Relaxed structures: Fm-3m AgBr(110) on I-42d CuGaSe2(110)

2 cells of AgBr(110) on 1 of CuGaSe2(110), with [1-12] along [1-11]; the film is strained by −2.5% and −3.8% in the plane and +4.6% along its normal. The learned potential PET-MAD placed the film on the substrate, for up to three pairs of terminations. DFT then relaxed up to 6 Å on each side of the interface, with the rest of the substrate held and the rest of the film rigid, and the same atoms of each slab alone.

The interface (22 Ag, 22 Br, 12 Cu, 12 Ga and 24 Se atoms), relaxed in r2SCAN+rVV10:
92
Lattice="6.7912 0 0 -2.1829 6.4309 0 0 0 60.48" pbc="T T F"
Se 3.39 2.473 7.37
Se -1.146 5.7 7.712
Ga 3.076 0.388 8.29
Cu 5.298 3.41 8.316
Cu 2.5 3.028 9.512
Ga 6.724 0.004 9.709
Se 0.098 2.423 9.725
Se 2.306 5.522 9.72
Se 3.437 2.401 11.656
Ga -1.067 3.226 11.68
Se -1.071 5.647 11.7
Cu 1.205 6.423 11.665
Se 2.343 5.639 13.643
Cu 0 0 13.659
Se 0.021 2.399 13.674
Ga 2.304 3.215 13.659
Ga 3.396 0 15.636
Cu -1.091 3.215 15.636
Se -1.07 5.615 15.621
Se 3.435 2.424 15.652
Ga 0 0 17.614
Se 0.039 2.424 17.599
Cu 2.304 3.215 17.614
Se 2.326 5.615 17.63
Cu 3.396 0 19.592
Se 3.417 2.399 19.577
Ga -1.091 3.215 19.592
Se -1.052 5.639 19.608
Cu 0 0 21.57
Se 0.021 2.399 21.585
Ga 2.304 3.215 21.57
Se 2.343 5.639 21.555
Ga 3.396 0 23.548
Cu -1.091 3.215 23.548
Se -1.07 5.615 23.533
Se 3.435 2.424 23.563
Se 0.046 2.425 25.499
Cu 2.309 3.214 25.523
Se 2.324 5.607 25.543
Ga 4.606 6.429 25.524
Se 3.445 2.326 27.439
Ga 5.699 3.209 27.489
Se -1.075 5.634 27.527
Cu 1.2 6.36 27.527
Cu 6.588 0.107 29.299
Ga 2.282 3.326 29.265
Se 0.022 2.482 29.5
Se 2.224 5.659 29.562
Br 3.193 2.451 31.471
Ag 5.585 1.171 31.658
Br -1.395 5.661 31.651
Ag 1.174 4.788 31.833
Ag 1.997 0.845 33.615
Br 0.05 2.819 33.676
Ag 4.351 4.162 33.723
Br 2.312 6.112 33.968
Ag 5.681 1.277 35.929
Br 3.316 2.737 35.851
Ag 1.094 4.35 35.916
Br -1.157 5.933 35.924
Ag 2.182 1.147 38.031
Br -0.061 2.755 38.031
Ag 4.486 4.363 38.031
Br 2.243 5.97 38.031
Ag 5.578 1.147 40.153
Br 3.334 2.755 40.153
Ag 1.091 4.363 40.153
Br -1.153 5.97 40.153
Ag 2.182 1.147 42.275
Br -0.061 2.755 42.275
Ag 4.486 4.363 42.275
Br 2.243 5.97 42.275
Ag 5.578 1.147 44.398
Br 3.334 2.755 44.398
Ag 1.091 4.363 44.398
Br -1.153 5.97 44.398
Ag 2.182 1.147 46.52
Br -0.061 2.755 46.52
Ag 4.486 4.363 46.52
Br 2.243 5.97 46.52
Ag 5.575 1.144 48.568
Ag 1.088 4.359 48.568
Br 3.339 2.761 48.707
Br -1.148 5.977 48.707
Br -0.062 2.75 50.675
Br 2.243 5.965 50.675
Ag 2.198 1.165 51.04
Ag 4.502 4.381 51.04
Ag 5.587 1.133 52.642
Ag 1.1 4.348 52.642
Br 3.356 2.765 53.087
Br -1.131 5.98 53.087

The strained slab of Fm-3m AgBr(110) alone (22 Ag and 22 Br atoms), relaxed in r2SCAN+rVV10:
44
Lattice="6.7912 0 0 -2.1829 6.4309 0 0 0 35.84" pbc="T T F"
Br -1.231 5.97 6.865
Br 3.519 2.22 7.016
Ag 5.73 0.976 7.59
Ag 4.098 4.34 8.498
Ag -0.322 5.756 9.298
Ag 2.428 2.173 9.406
Br -0.202 2.822 9.608
Br 2.353 5.882 9.818
Ag 5.638 1.207 11.798
Br -1.149 5.988 11.844
Br 3.34 2.705 11.87
Ag 1.08 4.313 11.879
Ag 2.191 1.137 13.968
Br -0.053 2.745 13.968
Ag 4.495 4.352 13.968
Br 2.251 5.96 13.968
Ag 5.586 1.137 16.091
Br 3.343 2.745 16.091
Ag 1.099 4.352 16.091
Br -1.144 5.96 16.091
Ag 2.191 1.137 18.213
Br -0.053 2.745 18.213
Ag 4.495 4.352 18.213
Br 2.251 5.96 18.213
Ag 5.586 1.137 20.335
Br 3.343 2.745 20.335
Ag 1.099 4.352 20.335
Br -1.144 5.96 20.335
Ag 2.191 1.137 22.458
Br -0.053 2.745 22.458
Ag 4.495 4.352 22.458
Br 2.251 5.96 22.458
Ag 5.584 1.134 24.506
Ag 1.096 4.349 24.506
Br 3.348 2.751 24.645
Br -1.14 5.966 24.645
Br -0.053 2.74 26.613
Br 2.251 5.955 26.613
Ag 2.207 1.155 26.977
Ag 4.511 4.371 26.977
Ag 5.596 1.123 28.579
Ag 1.108 4.338 28.579
Br 3.364 2.754 29.024
Br -1.123 5.97 29.024
